Relaxed point defects in TaSb3O8 (Pc)

Each is one defect in a periodic cell, named by the atoms that it adds and removes. Nearby atoms may have rearranged, and its site needn't be the most stable one. Unless it was free, the lattice is the bulk crystal's, which may come from another functional.

O in place of one Sb atom (O65Sb23Ta8, charge +1), loosely relaxed in r2SCAN:
96
Lattice="0 -11.0128 0 9.7919 -5.5064 -0.0052 0.0329 0 11.866" pbc="T T T"
Ta 4.934 -10.317 0.017
Sb 2.532 -7.602 0.015
Sb 7.393 -7.589 0.008
Sb 7.377 -13.107 0.099
Sb 2.55 -2.076 0.089
O 3.528 -9.197 0.581
O 4.021 -6.481 0.583
O 8.328 -14.699 0.709
O 4.038 -12.001 0.698
O 8.358 -9.205 0.658
O 8.812 -6.43 0.679
O 3.442 -3.728 0.695
O 8.902 -11.98 1.024
O 5.731 -10.456 1.91
O 6.563 -7.714 1.888
O 1.949 -7.405 1.857
O 5.691 -4.977 1.879
O 0.795 -4.85 1.929
O 6.548 -13.203 1.952
O 1.737 -2.195 1.99
O 0.479 -10.399 2.156
Sb 0.433 -6.678 2.67
O 1.23 -9.508 2.945
Sb 5.081 -6.774 2.909
Sb 5.097 -12.193 2.97
Sb 7.138 -9.504 2.997
Sb 2.325 -3.966 3
Sb 7.093 -4.021 2.995
Sb 0.174 -1.411 3.116
O 0.366 -8.669 3.638
O 5.649 -14.168 4.12
O 6.575 -11.382 4.143
O 5.693 -8.654 4.117
O 1.573 -5.888 4.115
O 6.515 -5.938 4.144
O 0.839 -3.194 4.163
O 1.517 -11.62 4.282
O 8.433 -13.179 5.298
O 3.839 -4.925 5.335
O 8.737 -4.909 5.301
O 3.862 -10.453 5.357
O 8.764 -10.411 5.377
O 3.535 -7.674 5.397
O 8.484 -7.647 5.373
O 3.482 -2.207 5.407
Ta 2.458 -11.671 5.894
Ta 7.359 -11.668 5.928
Sb 4.922 -8.949 5.942
Ta 2.464 -6.196 5.906
Ta 7.322 -6.195 5.897
Sb 9.724 -14.454 6.04
Sb 0.057 -3.434 6.006
Sb 4.922 -3.422 5.959
O 1.008 -7.389 6.462
O 5.948 -12.869 6.582
O 1.394 -10.087 6.618
O 6.334 -10.106 6.634
O 5.951 -7.382 6.603
O 6.328 -4.612 6.64
O 1.439 -4.632 6.678
O 1.027 -1.883 6.768
O 3.28 -11.564 7.85
O 4.108 -8.823 7.831
O 3.253 -6.073 7.806
O 8.196 -6.037 7.82
O 4.108 -3.318 7.841
O 8.946 -14.289 7.861
O 8.149 -11.552 7.852
O 8.987 -8.827 7.856
Sb 9.64 -7.065 8.814
Sb 4.69 -12.522 8.94
Sb 2.714 -9.828 8.914
Sb 7.532 -9.766 8.945
Sb 4.682 -7.021 8.901
Sb 2.685 -4.297 8.875
Sb 7.567 -4.328 8.922
Sb 9.557 -12.47 8.967
O 3.225 -7.871 10.013
O 8.189 -7.907 10.037
O 4.146 -5.12 10.038
O 9.069 -16.08 10.074
O 8.224 -13.37 10.147
O 4.187 -10.652 10.075
O 9.01 -10.644 10.106
O 3.248 -2.356 10.086
O 6.43 -6.038 11.24
O 5.97 -14.296 11.336
O 6.522 -11.529 11.35
O 6.022 -8.826 11.281
O 1.432 -6.074 11.317
O 1.087 -3.266 11.379
O 1.518 -11.536 11.494
O 1.076 -8.808 11.46
Ta 9.802 -15.852 11.823
Ta 0.083 -4.757 11.825
Ta 4.975 -4.843 11.823

O in place of one Sb atom (O65Sb23Ta8, charge +3), loosely relaxed in r2SCAN:
96
Lattice="0 -11.0128 0 9.7919 -5.5064 -0.0052 0.0329 0 11.866" pbc="T T T"
Ta 9.775 -15.997 0.024
Ta 9.772 -10.473 0.016
Sb 2.406 -7.743 0.008
Ta 4.911 -4.875 0.028
Sb 7.377 -13.166 0.138
Ta 4.932 -10.381 0.072
Sb 2.484 -2.171 0.095
O 8.264 -9.358 0.48
O 3.783 -6.504 0.607
O 8.381 -14.759 0.688
O 3.894 -11.993 0.705
O 8.724 -6.54 0.682
O 3.421 -9.248 0.77
O 3.47 -3.732 0.773
O 8.807 -12.06 1.118
O 6.441 -13.239 1.915
O 0.882 -10.617 1.871
O 5.622 -10.473 1.906
O 6.483 -7.768 1.852
O 5.69 -5.026 1.863
O 1.524 -7.793 1.96
O 0.697 -5.066 2.016
O 1.695 -2.289 1.989
Sb 4.978 -12.307 2.944
Sb 5.079 -6.727 2.938
Sb 2.208 -9.608 2.96
Sb 7.026 -9.508 2.971
Sb 0.143 -6.794 3.01
Sb 2.226 -4.053 2.993
Sb 7.1 -4.018 3.022
Sb 0.229 -1.29 3.128
O 0.478 -8.775 3.916
O 8.386 -12.476 4.13
O 5.616 -8.556 4.075
O 6.547 -5.881 4.11
O 5.562 -3.161 4.081
O 6.184 -11.198 4.172
O 0.904 -3.086 4.193
O 1.631 -11.355 4.289
O 1.403 -6.057 4.35
O 8.773 -15.805 4.838
O 9.713 -14.767 5.165
O 8.55 -7.512 5.295
O 8.795 -10.274 5.369
O 3.751 -4.839 5.405
O 3.653 -10.182 5.47
O 3.572 -2.009 5.537
O 3.45 -7.563 5.58
Ta 7.353 -11.544 5.69
Sb 4.94 -8.812 5.919
Ta 7.381 -6.098 5.904
Sb 4.941 -3.38 5.974
Sb 0.066 -3.293 6.002
Ta 2.492 -11.592 6.092
Ta 2.386 -6.076 6.103
O 6.228 -12.938 6.413
O 6.354 -10.045 6.475
O 6.05 -7.295 6.529
O 6.366 -4.561 6.575
O 1.528 -4.356 6.684
O 1.009 -1.677 6.701
O 1.082 -6.843 7.505
O 1.651 -10.191 7.616
O 8.108 -11.474 7.682
O 8.287 -5.916 7.727
O 8.968 -8.718 7.799
O 3.469 -5.905 7.837
O 8.975 -14.193 7.908
O 3.677 -11.562 7.858
O 4.38 -8.758 7.858
O 4.212 -3.276 7.89
Sb 9.378 -12.495 8.714
Sb 3.082 -9.825 8.797
Sb 7.597 -9.733 8.843
Sb 7.652 -15.249 8.895
Sb 9.636 -6.927 8.913
Sb 2.689 -4.244 8.906
Sb 4.749 -6.886 9.023
Sb 4.838 -12.662 9.071
O 9.141 -10.776 9.908
O 3.184 -8.052 9.917
O 8.146 -7.907 10.006
O 4.082 -5.167 10.116
O 9.01 -5.186 10.08
O 3.302 -2.45 10.116
O 8.296 -13.338 10.187
O 4.062 -10.737 10.172
O 1.267 -6.344 11.226
O 1.146 -9.062 11.264
O 5.879 -8.853 11.256
O 6.287 -6.15 11.257
O 5.981 -3.358 11.325
O 1.374 -0.788 11.28
O 6.433 -11.593 11.395
O 1.129 -3.547 11.487
Sb 7.354 -7.664 11.836

O in place of one Sb atom (O65Sb23Ta8, charge -1), loosely relaxed in r2SCAN:
96
Lattice="0 -11.0128 0 9.7919 -5.5064 -0.0052 0.0329 0 11.866" pbc="T T T"
Ta 9.761 -15.829 0.01
Sb 7.368 -13.065 0.019
Ta 4.889 -10.308 0.008
Sb 7.385 -7.59 0.004
Sb 2.481 -7.561 0.083
Sb 2.503 -2.074 0.09
O 3.501 -9.167 0.596
O 4.015 -6.465 0.615
O 8.299 -14.669 0.691
O 3.996 -11.987 0.707
O 8.828 -11.924 0.676
O 8.334 -9.188 0.65
O 8.787 -6.415 0.697
O 3.453 -3.712 0.658
O 6.546 -13.184 1.909
O 5.739 -10.464 1.884
O 6.547 -7.712 1.888
O 1.817 -7.325 1.877
O 5.714 -4.96 1.878
O 0.774 -4.825 1.887
O 1.74 -2.184 1.993
O 0.459 -10.433 2.217
Sb 0.261 -6.696 2.821
Sb 5.096 -6.753 2.938
Sb 7.122 -14.997 2.962
Sb 5.099 -12.203 2.953
O 1.366 -9.594 2.99
Sb 7.146 -9.499 2.969
Sb 2.281 -4.038 2.995
Sb 0.169 -1.405 3.08
O 0.611 -8.753 3.871
O 5.68 -14.152 4.116
O 6.57 -11.385 4.13
O 5.696 -8.658 4.108
O 1.656 -5.878 4.138
O 6.544 -5.936 4.14
O 0.847 -3.239 4.178
O 1.461 -11.68 4.347
O 8.443 -13.194 5.343
O 8.73 -4.935 5.326
O 3.857 -10.454 5.36
O 8.766 -10.411 5.392
O 3.56 -7.676 5.393
O 8.492 -7.662 5.4
O 3.864 -4.913 5.35
O 3.515 -2.201 5.414
Ta 2.459 -11.692 5.904
Ta 7.377 -11.689 5.903
Sb 0.019 -8.976 5.942
Sb 4.931 -8.955 5.95
Ta 2.473 -6.195 5.876
Ta 7.34 -6.199 5.913
Sb 0.079 -3.44 6.01
Sb 4.944 -3.42 5.966
O 1.045 -7.404 6.496
O 5.957 -12.869 6.59
O 6.327 -10.124 6.633
O 5.958 -7.395 6.609
O 6.332 -4.622 6.643
O 1.419 -10.122 6.662
O 1.441 -4.656 6.701
O 1.066 -1.92 6.803
O 9.001 -14.313 7.812
O 8.16 -11.561 7.828
O 4.084 -8.824 7.835
O 3.271 -6.065 7.821
O 8.214 -6.05 7.825
O 4.117 -3.307 7.849
O 3.265 -11.555 7.862
O 8.993 -8.826 7.857
Sb 9.639 -7.073 8.844
Sb 9.58 -12.497 8.902
Sb 2.672 -9.809 8.909
Sb 7.555 -9.788 8.944
Sb 4.66 -7.03 8.939
Sb 2.687 -4.306 8.868
Sb 7.61 -4.293 8.915
Sb 4.676 -12.497 8.964
O 9.046 -10.621 10.046
O 8.17 -7.895 10.033
O 4.156 -5.118 10.042
O 9.074 -16.073 10.101
O 8.188 -13.385 10.052
O 4.138 -10.633 10.075
O 3.206 -7.866 10.055
O 3.241 -2.333 10.093
O 6.397 -11.553 11.24
O 6.42 -6.044 11.245
O 5.975 -14.302 11.302
O 5.996 -8.822 11.287
O 1.493 -6.016 11.264
O 1.061 -3.237 11.354
O 1.508 -11.499 11.519
O 1.048 -8.783 11.478
Ta 0.079 -4.799 11.84
Ta 4.966 -4.835 11.829

O in place of one Sb atom (O65Sb23Ta8, charge -3), loosely relaxed in r2SCAN:
96
Lattice="0 -11.0128 0 9.7919 -5.5064 -0.0052 0.0329 0 11.866" pbc="T T T"
Ta 4.852 -10.337 -0.003
Sb 2.451 -7.578 0.04
Ta 0.008 -4.842 0.097
Sb 2.46 -2.109 0.119
Ta 0.014 -10.283 0.182
O 3.451 -9.202 0.533
O 4.036 -6.507 0.53
O 8.747 -6.483 0.548
O 8.211 -14.692 0.644
O 8.75 -11.947 0.603
O 8.238 -9.218 0.644
O 3.436 -3.751 0.611
O 3.982 -12.017 0.691
O 6.484 -13.188 1.882
O 5.724 -10.464 1.87
O 0.915 -9.452 1.872
O 6.523 -7.715 1.874
O 2.049 -7.265 1.927
O 5.734 -4.97 1.854
O 0.649 -4.788 1.903
O 1.822 -2.234 2.037
O 0.051 -10.597 2.201
Sb 7.115 -14.974 2.929
Sb 7.163 -9.508 2.916
Sb 5.084 -12.203 2.98
Sb 0.449 -7.494 3.013
Sb 5.125 -6.76 2.98
Sb 2.185 -4.308 3.01
Sb 0.24 -1.554 3.114
O 5.648 -14.155 4.094
O 6.588 -11.404 4.118
O 5.707 -8.652 4.093
O 6.594 -5.922 4.124
O 1.543 -5.991 4.209
O 0.923 -3.268 4.228
O 1.461 -11.609 4.297
O 1.072 -8.721 4.391
O 8.587 -7.566 5.348
O 3.764 -4.846 5.333
O 8.718 -15.832 5.406
O 8.514 -13.113 5.415
O 3.823 -10.379 5.353
O 8.711 -10.32 5.405
O 3.621 -7.59 5.425
O 3.548 -2.112 5.393
Ta 7.389 -11.664 5.923
Ta 2.436 -11.639 5.888
Ta 2.437 -6.197 5.927
Ta 7.389 -6.131 5.937
Sb 0.095 -8.903 6.031
Sb 4.946 -8.924 5.954
Sb 0.077 -3.403 6.046
Sb 4.905 -3.397 5.955
O 5.983 -12.887 6.571
O 6.281 -10.147 6.644
O 6.053 -7.416 6.582
O 6.245 -4.651 6.609
O 1.411 -4.642 6.734
O 1.411 -10.149 6.783
O 1.108 -7.364 6.782
O 1.118 -1.902 6.778
O 3.289 -11.53 7.841
O 8.195 -11.544 7.823
O 4.094 -8.788 7.824
O 3.307 -6.003 7.819
O 8.229 -6.029 7.836
O 4.071 -3.271 7.832
O 9.022 -14.283 7.872
O 8.984 -8.779 7.854
Sb 2.66 -9.785 8.872
Sb 4.672 -6.98 8.946
Sb 2.665 -4.275 8.88
Sb 7.655 -15.271 9.014
Sb 4.653 -12.48 8.974
Sb 9.608 -12.468 8.961
Sb 7.58 -9.79 8.952
Sb 9.607 -7 8.951
O 8.134 -13.374 10.034
O 8.115 -7.9 9.996
O 3.216 -7.827 10.023
O 4.153 -5.094 10.016
O 9.11 -16.087 10.118
O 4.123 -10.639 10.055
O 9.048 -10.596 10.056
O 3.193 -2.314 10.089
O 6.341 -11.563 11.195
O 1.006 -8.719 11.247
O 6.383 -6.05 11.167
O 5.926 -14.301 11.257
O 5.94 -8.827 11.262
O 1.492 -5.988 11.307
O 0.999 -3.231 11.37
O 1.514 -11.478 11.617
Sb 7.364 -7.601 11.831
Ta 4.942 -4.857 11.825
Sb 7.34 -13.072 11.857

O in place of one Sb atom (O65Sb23Ta8, charge -5), loosely relaxed in r2SCAN:
96
Lattice="0 -11.0128 0 9.7919 -5.5064 -0.0052 0.0329 0 11.866" pbc="T T T"
Sb 7.371 -7.618 0.047
Sb 2.521 -2.126 0.022
Sb 7.386 -13.123 0.076
Ta 4.826 -4.913 0.158
O 8.353 -14.704 0.679
O 3.917 -11.962 0.706
O 8.776 -11.925 0.73
O 3.492 -9.19 0.706
O 8.399 -9.157 0.726
O 8.726 -6.412 0.726
O 3.801 -6.42 0.819
O 3.457 -3.68 0.806
O 6.557 -13.201 1.912
O 0.832 -10.481 1.889
O 5.727 -10.462 1.91
O 1.634 -7.729 1.878
O 6.528 -7.74 1.917
O 0.829 -4.952 1.91
O 5.725 -4.945 1.911
O 1.664 -2.2 1.908
Sb 5.112 -12.221 2.949
Sb 2.237 -9.561 3.014
Sb 7.146 -9.53 2.984
Sb 0.257 -6.743 2.985
Sb 2.232 -4.009 3.022
Sb 0.257 -1.207 3.01
Sb 5.153 -6.807 3.103
Sb 7.143 -4.059 3.086
O 5.662 -14.128 4.063
O 6.545 -11.378 4.136
O 1.688 -11.346 4.107
O 0.809 -8.605 4.096
O 5.71 -8.619 4.125
O 1.682 -5.88 4.141
O 6.641 -5.906 4.057
O 0.794 -3.121 4.119
O 8.768 -15.882 5.232
O 3.822 -4.854 5.246
O 8.426 -13.116 5.257
O 3.888 -10.358 5.281
O 8.778 -10.407 5.341
O 8.399 -7.644 5.289
O 3.524 -2.092 5.273
O 3.55 -7.598 5.372
Sb 9.787 -14.378 5.93
Ta 7.354 -11.659 5.939
Sb 4.856 -3.355 5.904
Sb 4.919 -8.88 6.003
Sb 9.778 -8.857 5.957
Ta 2.483 -6.108 5.996
Ta 7.411 -6.089 6.049
Ta 2.514 -11.612 6.064
O 6.3 -4.546 6.345
O 5.958 -12.861 6.539
O 1.425 -10.021 6.515
O 1.045 -7.281 6.538
O 5.942 -7.284 6.529
O 6.383 -10.044 6.57
O 1.431 -4.524 6.584
O 1.048 -1.806 6.551
O 8.961 -14.304 7.695
O 8.225 -6.18 7.726
O 3.992 -3.283 7.741
O 8.145 -11.591 7.828
O 3.214 -11.431 7.774
O 4.194 -8.8 7.81
O 9.024 -8.85 7.826
O 3.307 -5.909 7.835
Sb 9.467 -12.814 8.861
Sb 7.612 -9.778 8.883
Sb 2.832 -9.717 8.88
Sb 2.58 -4.119 8.926
Sb 9.551 -6.811 9.002
Sb 4.929 -6.454 9.041
O 5.915 -4.611 8.954
Sb 5.556 -13.763 9.244
O 8.018 -13.368 10.088
O 4.15 -10.522 10.113
O 8.998 -10.532 10.12
O 3.354 -7.793 10.112
O 8.145 -7.829 10.065
O 9.078 -5.2 10.124
O 3.415 -2.544 10.117
O 3.863 -5.137 10.273
O 1.479 -11.648 11.314
O 6.356 -11.626 11.334
O 1.077 -8.859 11.303
O 6.047 -8.882 11.334
O 6.213 -6.169 11.349
O 1.411 -6.128 11.341
O 1.13 -3.363 11.324
O 5.881 -3.304 11.347
Ta 9.81 -15.879 11.802
Ta 4.928 -10.37 11.791
Ta 0.04 -4.869 11.845
Sb 2.517 -7.645 11.863

O in place of one Sb atom (O65Sb23Ta8, charge -7), loosely relaxed in r2SCAN:
96
Lattice="0 -11.0128 0 9.7919 -5.5064 -0.0052 0.0329 0 11.866" pbc="T T T"
Ta 9.714 -15.797 0.037
Sb 7.249 -13.05 0.067
Ta 9.786 -10.343 0.121
Sb 7.298 -7.583 0.061
Ta 4.839 -4.811 0.054
Ta 4.832 -10.243 0.234
O 8.181 -14.685 0.626
O 8.754 -11.955 0.626
O 3.936 -6.671 0.613
O 8.32 -9.153 0.704
O 8.685 -6.405 0.692
O 3.297 -3.878 0.656
O 4.191 -11.831 1.081
O 0.791 -10.523 1.715
O 4.226 -9.132 1.794
O 5.578 -4.918 1.844
O 6.514 -13.226 1.949
O 6.219 -10.557 1.89
O 1.82 -7.657 1.862
O 6.538 -7.691 1.945
O 0.728 -4.877 1.93
O 1.507 -2.223 2.061
Sb 4.596 -7.433 2.592
Sb 5.206 -12.046 2.923
Sb 6.977 -4.191 3.007
Sb 2.105 -3.953 3.032
Sb 0.271 -0.966 3.007
Sb 7.297 -9.416 3.093
Sb 0.366 -7.169 3.082
O 5.679 -14.189 4.133
O 1.694 -11.463 4.244
O 6.78 -11.319 4.179
O 0.835 -8.696 4.249
O 5.707 -8.731 4.178
O 1.631 -6.005 4.173
O 6.567 -5.858 4.202
O 0.735 -3.197 4.255
O 3.843 -4.934 5.324
O 3.48 -2.187 5.387
O 8.788 -15.935 5.453
O 8.424 -13.196 5.477
O 3.94 -10.449 5.456
O 8.828 -10.43 5.511
O 3.521 -7.721 5.464
O 8.398 -7.695 5.489
Ta 2.481 -6.189 5.939
Ta 7.328 -6.159 5.883
Sb 4.893 -3.412 5.924
Ta 7.395 -11.672 5.973
Ta 2.473 -11.637 5.953
Sb 0.079 -8.918 6.027
Sb 4.953 -8.929 6.041
Sb 0.066 -3.39 6.084
O 5.907 -12.828 6.536
O 6.317 -4.556 6.626
O 1.441 -10.109 6.724
O 6.384 -10.077 6.701
O 1.049 -7.332 6.701
O 5.907 -7.332 6.662
O 1.488 -4.603 6.675
O 1.077 -1.84 6.696
O 3.364 -6.045 7.775
O 4.108 -3.369 7.771
O 8.966 -14.323 7.889
O 3.326 -11.578 7.876
O 8.139 -11.576 7.905
O 4.168 -8.845 7.947
O 9.031 -8.833 7.915
O 8.03 -6.001 7.878
Sb 7.417 -4.24 8.836
Sb 4.727 -12.534 8.932
Sb 4.696 -6.984 8.937
Sb 2.691 -4.266 8.906
Sb 7.603 -9.766 8.965
Sb 9.521 -12.518 9.062
Sb 9.529 -6.786 9.071
Sb 2.766 -9.822 9.216
O 3.096 -7.69 9.92
O 3.247 -2.477 9.897
O 4.133 -5.13 10.048
O 8.005 -13.349 10.063
O 4.273 -10.817 10.104
O 9.003 -10.65 10.105
O 8.149 -7.846 10.105
O 8.759 -5.085 10.065
O 1.117 -11.456 10.898
O 0.741 -8.62 11.245
O 0.933 -3.316 11.246
O 6.307 -11.523 11.295
O 5.937 -8.801 11.323
O 6.291 -6.081 11.284
O 1.475 -6.005 11.325
O 5.809 -3.257 11.341
O 3.083 -9.472 11.597
Sb 2.36 -7.65 11.833
Sb 2.392 -2.045 11.854

O in place of one Sb atom (O65Sb23Ta8, charge +4, atomic moments summing to 0.9 μB), loosely relaxed in r2SCAN:
96
Lattice="0 -11.0128 0 9.7919 -5.5064 -0.0052 0.0329 0 11.866" pbc="T T T"
Ta 9.78 -16.015 0.033
Ta 9.785 -10.465 0.01
Sb 2.405 -7.74 0.022
Ta 4.907 -4.883 0.009
Ta 4.939 -10.391 0.066
Sb 2.495 -2.176 0.099
Sb 7.4 -13.185 0.16
O 8.266 -9.367 0.473
O 3.804 -6.515 0.615
O 3.898 -12 0.726
O 8.726 -6.555 0.685
O 8.346 -14.788 0.833
O 3.41 -9.265 0.768
O 3.478 -3.742 0.774
O 8.829 -12.067 1.125
O 6.484 -7.778 1.849
O 0.881 -10.623 1.883
O 5.61 -10.474 1.915
O 5.718 -5.02 1.869
O 6.451 -13.25 1.952
O 1.556 -7.776 1.97
O 0.711 -5.049 2.005
O 1.71 -2.291 1.992
Sb 4.963 -12.277 2.949
Sb 2.238 -9.622 2.93
Sb 5.093 -6.74 2.939
Sb 7.037 -9.514 2.965
Sb 0.161 -6.765 2.993
Sb 2.241 -4.056 3.007
Sb 7.038 -3.999 3.007
Sb 0.235 -1.312 3.111
O 0.542 -8.715 3.91
O 8.408 -12.466 4.12
O 5.642 -8.549 4.091
O 6.579 -5.862 4.095
O 5.542 -3.163 4.076
O 6.193 -11.194 4.169
O 0.909 -3.082 4.195
O 1.592 -11.344 4.312
O 1.41 -6.028 4.343
O 8.746 -15.671 4.644
O 9.621 -14.68 5.074
O 8.598 -7.432 5.306
O 3.647 -10.211 5.429
O 8.763 -10.231 5.351
O 3.76 -4.851 5.414
O 3.559 -2.024 5.528
O 3.447 -7.578 5.572
Ta 7.355 -11.541 5.69
Sb 4.912 -8.852 5.909
Ta 7.317 -6.149 5.942
Sb 4.932 -3.379 5.978
Sb 0.071 -3.287 6.001
Ta 2.483 -11.608 6.091
Ta 2.386 -6.085 6.103
O 6.223 -12.934 6.396
O 6.34 -10.055 6.488
O 6.02 -7.321 6.538
O 6.388 -4.548 6.534
O 1.521 -4.366 6.681
O 1.019 -1.694 6.732
O 1.087 -6.853 7.501
O 1.656 -10.206 7.6
O 8.124 -11.478 7.673
O 8.276 -5.905 7.715
O 3.692 -11.566 7.848
O 4.364 -8.766 7.85
O 8.954 -8.711 7.79
O 3.467 -5.91 7.84
O 8.983 -14.193 7.921
O 4.221 -3.283 7.892
Sb 9.391 -12.495 8.721
Sb 3.082 -9.847 8.79
Sb 7.596 -9.746 8.837
Sb 7.654 -15.233 8.915
Sb 9.619 -6.932 8.906
Sb 2.684 -4.242 8.896
Sb 4.721 -6.907 9.038
Sb 4.845 -12.666 9.072
O 9.148 -10.786 9.905
O 3.159 -8.081 9.923
O 8.135 -7.913 9.998
O 4.076 -5.167 10.117
O 8.992 -5.181 10.102
O 3.306 -2.447 10.118
O 8.317 -13.362 10.214
O 4.061 -10.753 10.173
O 1.289 -6.33 11.223
O 1.092 -9.031 11.323
O 5.878 -8.864 11.257
O 6.288 -6.157 11.263
O 6.004 -3.372 11.345
O 1.383 -0.771 11.302
O 6.439 -11.614 11.431
O 1.13 -3.532 11.477
Sb 7.356 -7.673 11.832

O in place of one Sb atom (O65Sb23Ta8, charge +2, atomic moments summing to 0.9 μB), loosely relaxed in r2SCAN:
96
Lattice="0 -11.0128 0 9.7919 -5.5064 -0.0052 0.0329 0 11.866" pbc="T T T"
Sb 2.373 -7.726 0.042
Ta 4.839 -4.913 0.026
Ta 9.755 -15.995 0.063
Sb 7.36 -13.206 0.14
Ta 4.911 -10.406 0.108
Sb 2.44 -2.168 0.097
O 3.811 -6.557 0.623
O 3.867 -12.013 0.711
O 8.2 -9.298 0.691
O 8.7 -6.527 0.68
O 3.376 -3.784 0.709
O 3.354 -9.284 0.752
O 8.285 -14.804 0.91
O 8.799 -12.06 1.106
O 0.833 -10.602 1.933
O 5.616 -10.454 1.937
O 6.488 -7.75 1.878
O 5.669 -5.005 1.886
O 6.46 -13.242 1.962
O 1.544 -7.768 1.977
O 1.699 -2.262 2.005
O 0.622 -4.963 2.065
Sb 7.123 -9.494 2.879
Sb 0.144 -6.718 2.929
Sb 5.006 -12.283 3.026
Sb 2.203 -9.615 2.966
Sb 5.12 -6.752 3.029
Sb 2.237 -4.08 3.006
Sb 7.055 -4.014 2.964
Sb 0.235 -1.338 3.156
O 0.563 -8.669 3.947
O 5.609 -14.133 4.082
O 8.451 -12.445 4.114
O 5.718 -8.571 4.086
O 6.622 -5.876 4.096
O 6.229 -11.229 4.206
O 1.526 -5.964 4.169
O 1.582 -11.329 4.35
O 0.983 -3.068 4.251
O 8.759 -15.663 4.638
O 9.621 -14.662 5.092
O 8.786 -10.199 5.316
O 8.693 -7.401 5.328
O 3.773 -4.745 5.35
O 3.66 -7.515 5.43
O 3.64 -12.958 5.514
O 3.647 -10.167 5.454
Ta 7.431 -11.561 5.715
Sb 5.001 -8.874 5.894
Ta 2.425 -6.156 5.93
Ta 7.383 -6.132 6.005
Sb 4.962 -3.358 5.971
Sb 0.106 -3.306 6.046
Ta 2.504 -11.596 6.11
O 6.28 -12.953 6.432
O 6.375 -10.111 6.511
O 6.357 -4.588 6.52
O 6.122 -7.373 6.552
O 1.048 -7.175 6.686
O 1.507 -4.482 6.717
O 1.128 -1.761 6.778
O 8.318 -11.518 7.635
O 1.68 -10.195 7.627
O 8.269 -5.963 7.74
O 8.867 -14.271 7.824
O 3.73 -11.558 7.846
O 8.995 -8.753 7.836
O 4.362 -8.746 7.815
O 3.316 -6.003 7.826
O 4.177 -3.299 7.873
Sb 9.806 -12.684 8.431
Sb 7.642 -9.89 8.837
Sb 3.129 -9.848 8.789
Sb 2.61 -4.278 8.819
Sb 4.69 -6.876 9.019
Sb 9.542 -6.939 8.978
Sb 7.609 -15.083 9.053
Sb 4.807 -12.705 9.113
O 3.146 -8.085 9.925
O 8.061 -7.902 10.015
O 8.968 -10.608 10.147
O 4.034 -5.178 10.086
O 8.964 -5.153 10.139
O 3.229 -2.423 10.103
O 8.168 -13.45 10.242
O 4.081 -10.76 10.171
O 1.391 -11.697 11.334
O 5.845 -8.871 11.294
O 6.255 -6.153 11.272
O 1.001 -8.947 11.367
O 1.342 -6.194 11.412
O 5.9 -3.377 11.405
O 6.392 -11.62 11.456
O 1.008 -3.402 11.455
Ta 9.755 -10.409 11.841
Sb 7.324 -7.669 11.847

O in place of one Sb atom (O65Sb23Ta8, charge -2, atomic moments summing to 0.8 μB), loosely relaxed in r2SCAN:
96
Lattice="0 -11.0128 0 9.7919 -5.5064 -0.0052 0.0329 0 11.866" pbc="T T T"
Ta 4.847 -10.338 -0.003
Sb 2.459 -7.585 0.028
Ta 9.768 -15.807 0.144
Ta 0 -4.848 0.094
Sb 2.465 -2.119 0.131
O 3.434 -9.214 0.541
O 4.037 -6.51 0.525
O 8.187 -14.704 0.646
O 8.231 -9.229 0.644
O 8.731 -6.483 0.556
O 3.435 -3.763 0.629
O 3.982 -12.023 0.7
O 8.749 -11.969 0.655
O 5.749 -4.973 1.846
O 6.478 -13.194 1.884
O 5.719 -10.467 1.871
O 0.823 -9.448 1.903
O 6.519 -7.72 1.866
O 2.08 -7.277 1.933
O 0.648 -4.833 1.918
O 1.819 -2.263 2.053
O 9.76 -16.047 2.246
Sb 7.114 -14.971 2.913
Sb 7.16 -9.507 2.909
Sb 5.081 -12.197 2.98
Sb 5.139 -6.753 2.976
Sb 2.204 -4.287 2.97
Sb 0.525 -7.445 3.053
Sb 0.242 -1.59 3.172
O 5.659 -14.159 4.087
O 6.591 -11.396 4.114
O 5.709 -8.644 4.086
O 6.623 -5.898 4.101
O 1.528 -5.996 4.203
O 0.926 -3.273 4.221
O 1.471 -11.603 4.294
O 1.09 -8.708 4.397
O 3.833 -10.383 5.35
O 8.626 -7.539 5.294
O 3.768 -4.849 5.329
O 8.722 -15.81 5.396
O 8.547 -13.087 5.37
O 8.708 -10.305 5.396
O 3.616 -7.592 5.434
O 3.547 -2.116 5.395
Ta 7.391 -11.658 5.917
Ta 2.447 -11.635 5.894
Sb 4.954 -8.923 5.946
Ta 2.451 -6.192 5.943
Ta 7.397 -6.116 5.932
Sb 0.094 -8.892 6.038
Sb 0.076 -3.399 6.046
Sb 4.909 -3.396 5.951
O 6.005 -12.896 6.558
O 6.287 -10.146 6.643
O 6.077 -7.417 6.551
O 6.248 -4.655 6.599
O 1.418 -4.631 6.722
O 1.423 -10.134 6.771
O 1.1 -7.349 6.783
O 1.11 -1.893 6.781
O 3.291 -11.53 7.841
O 8.205 -11.54 7.818
O 4.105 -8.788 7.821
O 8.973 -8.777 7.846
O 3.306 -6.005 7.818
O 8.237 -6.026 7.824
O 4.074 -3.271 7.832
O 9.014 -14.274 7.867
Sb 2.66 -9.78 8.864
Sb 7.571 -9.8 8.95
Sb 4.678 -6.984 8.945
Sb 9.605 -7.02 8.927
Sb 2.661 -4.268 8.878
Sb 7.65 -15.26 9.011
Sb 4.652 -12.479 8.983
Sb 9.613 -12.469 8.96
O 8.136 -13.376 10.037
O 8.116 -7.91 9.995
O 3.218 -7.831 10.016
O 4.146 -5.094 10.012
O 9.104 -16.08 10.12
O 4.11 -10.647 10.061
O 9.034 -10.611 10.071
O 3.184 -2.313 10.096
O 6.343 -11.557 11.199
O 6.382 -6.054 11.158
O 5.919 -14.298 11.251
O 5.926 -8.828 11.259
O 1.001 -8.733 11.273
O 1.479 -6.007 11.315
O 1.002 -3.248 11.4
O 1.495 -11.489 11.677
Sb 7.357 -7.609 11.824
Ta 4.946 -4.861 11.811
Sb 7.336 -13.07 11.858
